Relaxed structures: Pd5Al3 with Au on 10 of 20 Pd sites

The cell and atoms relaxed within their starting symmetry. The learned potential PET-MAD chose the sites of any additives.

The crystal (Al6Au5Pd5), relaxed in r2SCAN:
{"group": "Pm", "cell": {"a": 5.473, "b": 4.141, "c": 10.802, "beta": 90.73}, "sites": [["Al", "1a", 0.4855, 0, 0.4988], ["Al", "1a", 0.9982, 0, 0.9986], ["Al", "1b", 0.1827, 0.5, 0.6373], ["Al", "1b", 0.336, 0.5, 0.1473], ["Al", "1b", 0.6895, 0.5, 0.8609], ["Al", "1b", 0.8008, 0.5, 0.3544], ["Au", "1a", 0.0801, 0, 0.2349], ["Au", "1a", 0.4379, 0, 0.7434], ["Au", "1a", 0.5, 0, 0.0073], ["Au", "1a", 0.9389, 0, 0.7557], ["Au", "1a", 0.9804, 0, 0.491], ["Pd", "1a", 0.5804, 0, 0.2674], ["Pd", "1b", 0.1862, 0.5, 0.9039], ["Pd", "1b", 0.3072, 0.5, 0.3992], ["Pd", "1b", 0.6772, 0.5, 0.5993], ["Pd", "1b", 0.8188, 0.5, 0.1005]]}
